Relaxed surfaces of LaKPb4Se6 (I41/amd)

Miller indices refer to the conventional cell with roughly a = 6.2 Å, c = 37.5 Å. A slab's termination, or an adsorbate's site, needn't be the most stable one. Unless it was free, the lattice is the bulk crystal's, which may come from another functional.

A (100) slab (8 K, 8 La, 32 Pb and 48 Se atoms), relaxed in r2SCAN+rVV10:
96
Lattice="6.1655 0 0 0 37.4074 0 0 0 24.8882" pbc="T T F"
K 0 18.709 7.291
K 3.083 28.05 7.291
Se 3.083 0.102 7.779
Se 0 9.25 7.779
Se 0 15.448 7.816
Se 3.083 18.595 7.816
Se 0 21.952 7.806
Se 3.083 24.808 7.806
Se 0 28.165 7.816
Se 3.083 31.311 7.816
Se 0 2.974 7.937
Se 3.083 6.378 7.937
Se 3.083 12.284 7.918
Pb 3.083 15.736 7.891
Pb 3.083 21.883 7.863
Pb 0 24.877 7.863
Pb 0 31.023 7.891
Se 0 34.476 7.918
Pb 3.083 3.007 8.013
Pb 0 6.345 8.013
Pb 0 12.537 7.994
Pb 3.083 34.223 7.994
La 0 0.02 8.134
La 3.083 9.331 8.134
Pb 0 15.595 10.702
La 3.083 18.695 10.692
Se 0 18.766 10.666
Pb 0 21.692 10.668
Se 3.083 21.719 10.741
Se 0 25.04 10.741
Pb 3.083 25.067 10.668
Se 3.083 27.993 10.666
La 0 28.065 10.692
Pb 3.083 31.165 10.702
Pb 3.083 12.432 10.817
Se 0 12.604 10.846
Se 3.083 15.676 10.766
Se 0 31.083 10.766
Se 3.083 34.156 10.846
Pb 0 34.327 10.817
Pb 0 3.183 10.877
Se 3.083 3.212 10.859
Se 0 6.14 10.859
Pb 3.083 6.169 10.877
K 0 9.371 11.038
Se 3.083 9.428 11.015
Se 0 37.331 11.015
K 3.083 37.388 11.038
Se 3.083 18.627 13.874
K 0 18.684 13.85
Se 0 28.132 13.874
K 3.083 28.075 13.85
Se 0 15.452 14.043
Se 0 21.915 14.03
Pb 3.083 21.887 14.011
Se 3.083 24.844 14.03
Pb 0 24.873 14.011
Se 3.083 31.307 14.043
Se 0 3.015 14.147
Se 3.083 6.337 14.147
Se 3.083 12.379 14.122
Pb 3.083 15.623 14.072
Pb 0 31.136 14.072
Se 0 34.38 14.122
Se 3.083 0.063 14.222
Pb 3.083 2.989 14.22
Pb 0 6.363 14.22
Se 0 9.289 14.222
La 3.083 9.361 14.196
Pb 0 12.461 14.187
Pb 3.083 34.298 14.187
La 0 37.398 14.196
La 3.083 18.724 16.754
La 0 28.035 16.754
Pb 0 15.519 16.894
Pb 0 21.71 16.875
Pb 3.083 25.049 16.875
Pb 3.083 31.24 16.894
Pb 0 3.179 17.026
Pb 3.083 6.173 17.026
Pb 3.083 12.319 16.997
Se 3.083 15.772 16.971
Se 3.083 21.678 16.951
Se 0 25.081 16.951
Se 0 30.987 16.971
Pb 0 34.44 16.997
Se 3.083 3.248 17.082
Se 0 6.104 17.082
Se 3.083 9.461 17.073
Se 0 12.607 17.072
Se 0 18.805 17.109
Se 3.083 27.954 17.109
Se 3.083 34.152 17.072
Se 0 37.298 17.073
K 3.083 0.005 17.598
K 0 9.346 17.598

A (101) slab (4 K, 4 La, 16 Pb and 24 Se atoms), relaxed in r2SCAN+rVV10:
48
Lattice="6.1655 0 0 -3.0827 18.956 0 0 0 27.2759" pbc="T T F"
Se 3.083 6.305 7.953
Pb -0.001 6.301 8.054
Se 0 9.11 8.266
La 3.082 9.146 8.639
Se 3.079 12.122 8.888
Pb 0 12.366 9.022
Se 0.003 15.236 9.309
K 0.002 18.524 9.285
Pb 3.083 15.508 9.432
Se 3.084 18.363 9.811
Se 3.081 2.659 10.324
Pb 0.002 2.539 10.373
Se 0 5.535 10.794
Pb 3.081 5.515 10.751
K -0.001 8.695 11.504
Se 3.082 8.82 11.496
Pb 3.083 11.778 11.778
Se -0.004 11.944 11.838
Pb 0.001 14.924 12.198
Se 3.088 15.006 12.255
Se 0.001 18.055 12.643
La 3.084 17.992 12.679
Pb 3.083 1.988 13.14
Se -0.002 2.013 13.183
Pb 0 5.234 14.136
Se 3.084 5.209 14.093
Se -0.001 8.123 14.633
La 3.081 8.186 14.597
Se 3.078 11.172 15.021
Pb -0.001 11.254 15.078
Se 0.004 14.234 15.438
Pb 3.083 14.4 15.498
Se 3.083 17.358 15.78
K 0.001 17.483 15.772
Pb 0.002 1.707 16.525
Se 3.082 1.687 16.482
Pb 3.081 4.683 16.903
Se 0.002 4.564 16.951
Se 3.081 7.815 17.465
Pb 3.082 10.67 17.844
K -0.002 7.654 17.991
Se -0.003 10.942 17.967
Pb 0 13.812 18.254
Se 3.087 14.056 18.388
La 3.083 17.032 18.637
Se 0 17.068 19.01
Pb 3.083 0.921 19.222
Se -0.001 0.917 19.322

A (103) slab (4 K, 4 La, 16 Pb and 24 Se atoms), relaxed in r2SCAN+rVV10:
48
Lattice="6.1655 0 0 -3.0827 20.8652 0 0 0 28.198" pbc="T T F"
Se 0 13.951 7.838
Pb 3.083 14.181 8.07
K 0 17.038 8.746
Se 3.083 16.753 9.267
Pb 0 2.967 9.547
Se 3.083 3.007 9.451
Pb 0 12.981 10.37
Se 0 5.595 10.574
Se 3.083 12.814 10.59
Pb 3.083 19.55 10.694
Se 0 19.681 10.697
La 3.083 5.522 10.94
Se 0 15.544 11.833
Se 0 1.435 11.941
Pb 3.083 1.456 11.909
La 3.083 15.476 11.865
Se 3.083 8.283 12.07
Pb 0 8.414 12.202
Pb 0 18.245 13.18
Se 3.083 18.236 13.244
Se 0 11.081 13.43
Pb 3.083 11.217 13.393
K 0 4.24 13.549
Se 3.083 4.344 13.556
Se 3.083 13.973 14.642
K 0 14.078 14.649
Pb 3.083 7.1 14.805
Se 0 7.236 14.768
Pb 0 0.073 15.018
Se 3.083 0.081 14.954
Pb 0 9.903 15.996
Se 3.083 10.034 16.128
La 3.083 2.841 16.333
Se 0 16.882 16.257
Pb 3.083 16.862 16.289
Se 0 2.774 16.365
La 3.083 12.795 17.258
Se 3.083 19.501 17.501
Pb 0 19.632 17.504
Se 3.083 5.503 17.608
Se 0 12.722 17.624
Pb 0 5.336 17.828
Se 3.083 15.31 18.747
Pb 0 15.351 18.651
Se 3.083 1.564 18.931
K 0 1.279 19.452
Pb 3.083 4.137 20.128
Se 0 4.366 20.36

A (001) slab (2 K, 2 La, 8 Pb and 12 Se atoms), relaxed in r2SCAN+rVV10:
24
Lattice="6.1655 0 0 0 6.1655 0 0 0 31.5034" pbc="T T F"
Se 0 3.083 7.895
Pb 0 0 8.141
Pb 3.083 3.083 8.12
Se 3.083 0 8.153
Se 3.083 3.083 11.039
Se 0 0 11.12
La 3.083 0 11.058
K 0 3.083 11.059
Se 3.083 0 14.144
Pb 0 0 14.178
Pb 3.083 3.083 14.248
Se 0 3.083 14.312
Se 3.083 3.083 17.192
Pb 3.083 0 17.325
Pb 0 3.083 17.256
Se 0 0 17.359
La 0 0 20.446
Se 3.083 0 20.384
K 3.083 3.083 20.444
Se 0 3.083 20.465
Se 0 0 23.351
Pb 3.083 0 23.362
Pb 0 3.083 23.384
Se 3.083 3.083 23.609
